Relaxed structures from a DFT study of Ta on Al's site in GaAlAs2 (P-4m2)

They can include metastable forms and reference structures, such as a clean host or a free molecule. Learned potentials proposed many of the starting structures, and made any amorphous part.

A periodic cell (Al11As24Ga12Ta, charge -1, net moment 3 μB), relaxed in DD-RSH-CAM:
48
Lattice="-4.0142 -8.0284 -5.6691 4.0142 -8.0284 5.6691 -8.0284 4.0142 5.6691" pbc="T T T"
Ta -2.132 -6.02 -2.921
Al -1.993 -9.99 -2.811
Al -6.048 -6.03 -2.821
As -2.032 -12.024 -1.461
As -6.003 -8.029 -1.408
As -1.968 -8.02 -1.382
As -6.004 -4.023 -1.434
As -1.97 -4.019 -1.388
Ga -8.027 -8.015 0.001
Ga -3.981 -8.038 0.02
Ga 0.015 -8.044 0.034
Ga -7.999 -4.004 0.002
Ga -3.984 -3.993 0.004
Ga 0.009 -3.978 0.036
As -0.174 -14.049 1.301
As -4.027 -10.051 1.449
As -0.001 -10.067 1.442
As -8.02 -6.015 1.436
As -4.002 -6.009 1.426
As 0.019 -6.013 1.425
As -7.988 -2.01 1.434
As 0.027 -1.959 1.448
As -3.996 -1.999 1.453
Al 1.996 -10.079 2.849
Al -6.034 -10.045 2.846
Al -2.008 -10.046 2.841
Al -6.004 -6.019 2.835
Al -1.988 -6.01 2.825
Al 2.009 -6.021 2.838
Al -6.015 -1.998 2.847
Al -1.985 -1.987 2.841
As -6.01 -12.052 4.242
As -6.018 -8.029 4.235
As -1.985 -8.02 4.219
As 1.986 -8.048 4.207
As -6.021 -4.015 4.24
As -2.006 -4.004 4.237
As -6.03 0.007 4.248
Ga -8.053 -7.999 5.626
Ga -3.988 -8.054 5.656
Ga 0.006 -8.033 5.682
Ga -4.016 -4.027 5.67
Ga -0.003 -4.018 5.679
As -4.034 -6.042 7.089
As -0.029 -6.024 7.108
As -4.016 -2.007 7.087
Al -2.034 -6.024 8.504
Ga -4.031 -4.035 11.293
